Relaxed surfaces of LaScO3 (Pnma)

Miller indices refer to the conventional cell with roughly a = 5.8 Å, b = 8.1 Å, c = 5.7 Å. A slab's termination, or an adsorbate's site, needn't be the most stable one. Unless it was free, the lattice is the bulk crystal's, which may come from another functional.

A (100) slab (8 La, 24 O and 8 Sc atoms), relaxed in RPBE:
40
Lattice="5.7391 0 0 0 8.2267 0 0 0 26.8591" pbc="T T F"
O 0.957 4.247 8.125
O 0.957 8.093 8.125
O 3.434 6.17 8.728
La 0.159 2.057 8.794
Sc 2.725 4.229 9.111
La 5.727 6.17 9.13
Sc 2.725 8.111 9.111
O 2.466 2.057 9.173
O 4.582 0.433 10.164
O 4.582 3.681 10.164
O 1.789 4.556 10.846
O 1.789 7.785 10.846
La 3.016 2.057 11.65
O 5.168 6.17 11.713
Sc 5.736 4.14 11.908
Sc 5.736 8.2 11.908
O 0.602 2.057 12.068
La 2.841 6.17 12.335
O 4.067 0.437 13.14
O 4.067 3.676 13.14
O 1.197 4.55 13.719
O 1.197 7.79 13.719
La 5.71 2.057 14.524
O 3.472 6.17 14.791
Sc 2.866 0.026 14.951
Sc 2.866 4.087 14.951
O 2.298 2.057 15.146
La 0.146 6.17 15.209
O 4.658 0.442 16.013
O 4.658 3.671 16.013
O 1.712 4.546 16.695
O 1.712 7.794 16.695
Sc 5.595 0.115 17.748
La 2.858 2.057 17.729
Sc 5.595 3.998 17.748
O 5.335 6.17 17.686
O 0.565 2.057 18.131
La 3.028 6.17 18.065
O 3.826 0.134 18.734
O 3.826 3.979 18.734

A (100) slab with H added as an adsorbate (1 H, 8 La, 24 O and 8 Sc atoms, net moment 1 μB), relaxed in RPBE with the first 28 atoms held:
41
Lattice="5.7391 0 0 0 8.2267 0 0 0 26.8591" pbc="T T F"
O 0.957 4.247 6.875
O 0.957 8.093 6.875
La 0.159 2.057 7.544
O 3.434 6.17 7.478
O 2.466 2.057 7.923
Sc 2.725 4.229 7.861
La 5.727 6.17 7.88
Sc 2.725 8.111 7.861
O 4.582 0.433 8.914
O 4.582 3.681 8.914
O 1.789 4.556 9.596
O 1.789 7.785 9.596
La 3.016 2.057 10.4
O 5.168 6.17 10.463
Sc 5.736 4.14 10.658
Sc 5.736 8.2 10.658
O 0.602 2.057 10.818
La 2.841 6.17 11.085
O 4.067 0.437 11.89
O 4.067 3.676 11.89
O 1.197 4.55 12.469
O 1.197 7.79 12.469
La 5.71 2.057 13.274
O 3.472 6.17 13.541
Sc 2.866 0.026 13.701
Sc 2.866 4.087 13.701
O 2.298 2.057 13.896
La 0.146 6.17 13.959
O 4.643 0.468 14.77
O 4.639 3.661 14.842
O 1.754 4.547 15.447
O 1.726 7.826 15.467
O 5.258 6.183 16.339
La 2.861 1.985 16.403
Sc 5.589 0.095 16.511
Sc 0.033 4.04 16.548
O 0.59 2.039 16.823
La 2.971 6.245 16.845
O 3.818 0.163 17.483
O 3.96 3.898 17.721
H 4.019 3.788 18.684

A (121) slab (12 La, 36 O and 12 Sc atoms), relaxed in RPBE:
60
Lattice="8.2214 0 0 -0.2088 11.6287 0 0 0 23.9727" pbc="T T F"
O 3.995 1.917 8.11
O 7.827 9.714 8.102
O 8.03 3.795 8.227
O 4.103 7.772 8.189
O 2.069 5.545 8.646
La 2.084 3.066 8.908
La 6.044 2.936 9.022
Sc 4.17 0.188 9.142
O 2.023 11.099 9.093
Sc -0.114 11.376 9.074
O 6.333 0.539 9.213
Sc 0.073 5.607 9.158
Sc 4.011 6.003 9.185
La 6.197 8.526 9.171
La 2.171 8.716 9.154
O 6.167 5.909 9.385
O 0.26 7.597 10.109
O 3.939 4.043 10.167
O 4.471 9.9 10.19
O 0.753 1.663 10.317
O 3.542 7.061 10.827
O 7.861 10.504 10.882
O 3.942 1.069 10.952
O 0.298 4.734 10.96
O 6.265 2.751 11.433
La 6.223 0.156 11.754
La 1.956 0.089 11.88
Sc 0.104 2.916 11.986
Sc 4.215 2.916 11.986
O 6.179 8.143 11.977
Sc 0 8.73 11.986
Sc 4.111 8.73 11.986
O 2.042 9.317 11.996
La 6.474 5.742 12.092
La 2.207 5.675 12.218
O 2.165 3.08 12.539
O 8.132 1.098 13.013
O 4.488 4.762 13.021
O 0.36 6.956 13.09
O 4.679 10.399 13.146
O 7.677 4.168 13.656
O 4.491 1.788 13.806
O 3.75 7.56 13.783
O 7.961 9.863 13.863
O 2.054 11.551 14.588
Sc 0.136 0.224 14.815
O 2.097 5.293 14.76
Sc 4.26 5.643 14.83
La 6.051 8.744 14.819
La 2.025 8.934 14.801
Sc 4.21 11.457 14.788
Sc 0.114 6.084 14.899
O 6.199 6.361 14.88
La 2.386 2.895 14.951
La 6.347 2.766 15.064
O 6.361 0.286 15.327
O 0.401 2.036 15.746
O 4.119 9.688 15.784
O 4.435 3.915 15.863
O 0.395 7.746 15.871

A (121) slab with H added as an adsorbate (1 H, 12 La, 36 O and 12 Sc atoms, net moment 1 μB), relaxed in RPBE with the first 36 atoms held:
61
Lattice="8.2214 0 0 -0.2088 11.6287 0 0 0 23.9727" pbc="T T F"
O 3.995 1.917 6.86
O 4.103 7.772 6.939
O 7.827 9.714 6.852
O 8.03 3.795 6.977
O 2.069 5.545 7.396
La 2.084 3.066 7.658
La 6.044 2.936 7.772
O 2.023 11.099 7.843
Sc -0.114 11.376 7.824
Sc 4.17 0.188 7.892
Sc 0.073 5.607 7.908
Sc 4.011 6.003 7.935
La 6.197 8.526 7.921
La 2.171 8.716 7.904
O 6.333 0.539 7.963
O 6.167 5.909 8.135
O 3.939 4.043 8.917
O 0.26 7.597 8.859
O 4.471 9.9 8.94
O 0.753 1.663 9.067
O 3.542 7.061 9.577
O 7.861 10.504 9.632
O 3.942 1.069 9.702
O 0.298 4.734 9.71
O 6.265 2.751 10.183
La 6.223 0.156 10.504
La 1.956 0.089 10.63
Sc 0.104 2.916 10.736
Sc 4.215 2.916 10.736
O 6.179 8.143 10.727
Sc 0 8.73 10.736
Sc 4.111 8.73 10.736
O 2.042 9.317 10.746
La 6.474 5.742 10.842
La 2.207 5.675 10.968
O 2.165 3.08 11.289
O 8.142 1.077 11.763
O 4.467 4.779 11.75
O 0.374 6.979 11.843
O 4.678 10.388 11.958
O 7.698 4.143 12.391
O 4.501 1.769 12.572
O 3.74 7.628 12.562
O 7.978 9.858 12.563
O 2.065 11.425 13.354
O 2.119 5.386 13.496
O 6.193 6.375 13.49
La 6.223 8.685 13.544
La 1.919 8.887 13.466
Sc 4.229 11.568 13.476
Sc 0.14 0.218 13.572
Sc 4.259 5.669 13.557
Sc 0.075 6.002 13.739
La 2.325 3.013 13.754
La 6.445 2.867 13.95
O 6.365 0.235 14.123
O 0.447 1.95 14.516
O 4.415 3.959 14.601
O 0.184 7.842 14.56
O 4.108 9.673 14.785
H 4.16 9.856 15.736

A (100) slab with OH added as an adsorbate (1 H, 8 La, 25 O and 8 Sc atoms, net moment 1 μB), relaxed in r2SCAN with the first 28 atoms held:
42
Lattice="5.6783 0 0 0 8.097 0 0 0 26.6998" pbc="T T F"
O 0.935 4.169 6.88
O 0.935 7.976 6.88
O 3.38 6.073 7.498
La 0.147 2.024 7.577
Sc 2.707 4.152 7.825
Sc 2.707 7.993 7.825
O 2.483 2.024 7.894
La 0.003 6.073 7.903
O 4.515 0.393 8.903
O 4.515 3.656 8.903
O 1.76 4.463 9.544
O 1.76 7.682 9.544
La 2.978 2.024 10.356
O 5.147 6.073 10.448
Sc 0.005 4.072 10.617
Sc 0.005 8.073 10.617
O 0.565 2.024 10.724
La 2.82 6.073 10.995
O 4.029 0.406 11.829
O 4.029 3.642 11.829
O 1.19 4.455 12.371
O 1.19 7.691 12.371
La 5.659 2.024 13.205
O 3.404 6.073 13.475
Sc 2.844 0.024 13.583
Sc 2.844 4.025 13.583
O 2.308 2.024 13.752
La 0.139 6.073 13.844
O 4.596 0.462 14.657
O 4.535 3.627 14.822
O 1.663 4.475 15.207
O 1.706 7.733 15.302
La 2.879 1.909 16.227
O 5.277 6.115 16.192
Sc 5.562 0.089 16.382
Sc 0.158 4.03 16.534
La 2.946 6.089 16.644
O 0.609 2 16.684
O 3.89 3.85 17.199
O 3.799 0.119 17.338
O 1.322 4.854 18.081
H 1.58 4.343 18.852
